Relaxed structures: Pm-3m ZrRh3(111) on P63/mmc Ta2GaC(0001)

1 cell of ZrRh3(111) on 3 of Ta2GaC(0001), with [1-10] along [1-100]; the film is strained by −3.3% and −3.3% in the plane and +2.1% along its normal. The learned potential PET-MAD placed the film on the substrate, for up to three pairs of terminations. DFT then relaxed up to 6 Å on each side of the interface, with the rest of the substrate held and the rest of the film rigid, and the same atoms of each slab alone.

The interface (6 C, 6 Ga, 18 Rh, 12 Ta and 6 Zr atoms), relaxed in r2SCAN+rVV10:
48
Lattice="0 5.3634 0 -4.6449 -2.6817 0 0 0 38.4" pbc="T T F"
Ga -4.643 -0.894 6.553
Ga -3.094 1.788 6.553
Ga -1.546 4.469 6.553
Ta -3.095 -1.783 8.678
Ta -4.644 0.899 8.678
Ta -1.547 0.899 8.678
C -4.643 -2.678 9.914
C -3.095 0.003 9.914
C -1.546 2.685 9.914
Ta -1.548 -0.89 11.171
Ta -3.097 1.792 11.171
Ta 0 1.792 11.171
Ga -3.097 -1.788 13.325
Ga -1.548 0.894 13.325
Ga 0 3.576 13.325
Ta -4.624 -0.903 15.486
Ta -3.092 1.796 15.479
Ta -1.518 4.433 15.486
C -3.092 -0.028 16.685
C -4.637 2.657 16.744
C -1.524 2.679 16.748
Ta -1.602 0.868 17.869
Ta -4.573 0.856 18.043
Ta -3.082 3.544 18.003
Rh -2.98 -0.394 20.2
Rh -2.992 2.208 20.179
Rh -0.791 3.595 20.4
Zr -0.597 0.92 20.61
Rh -3.704 -1.78 22.701
Zr -3.754 0.9 22.672
Rh -1.429 2.251 22.748
Rh -1.427 -0.443 22.752
Rh -4.52 -0.448 25.018
Rh -2.206 0.892 25.017
Rh -4.521 2.229 25.018
Zr -2.202 3.573 25.062
Rh -2.978 -0.453 27.326
Zr -0.656 0.888 27.326
Rh -2.978 2.229 27.326
Rh -0.656 3.57 27.326
Rh -3.75 -1.794 29.617
Rh -1.431 -0.455 29.617
Zr -3.753 0.889 29.619
Rh -1.43 2.229 29.616
Rh -4.52 -0.448 31.88
Rh -2.209 0.886 31.882
Rh -4.522 2.223 31.882
Zr -2.201 3.567 31.869

The strained slab of Pm-3m ZrRh3(111) alone (18 Rh and 6 Zr atoms), relaxed in r2SCAN+rVV10:
24
Lattice="0 5.3634 0 -4.6449 -2.6817 0 0 0 25.6" pbc="T T F"
Rh -2.94 -0.48 7.087
Zr -0.617 0.853 7.104
Rh -2.941 2.191 7.058
Rh -0.61 3.538 7.085
Rh -3.716 -1.827 9.342
Zr -3.712 0.859 9.345
Rh -1.389 2.193 9.342
Rh -1.389 -0.482 9.357
Rh -4.486 -0.483 11.641
Rh -2.164 0.858 11.642
Rh -4.486 2.198 11.642
Zr -2.163 3.542 11.672
Rh -2.941 -0.487 13.949
Zr -0.618 0.854 13.949
Rh -2.941 2.195 13.949
Rh -0.618 3.536 13.949
Rh -3.713 -1.828 16.24
Rh -1.394 -0.489 16.24
Zr -3.716 0.855 16.242
Rh -1.392 2.196 16.239
Rh -4.483 -0.482 18.503
Rh -2.172 0.852 18.505
Rh -4.485 2.189 18.504
Zr -2.163 3.533 18.491
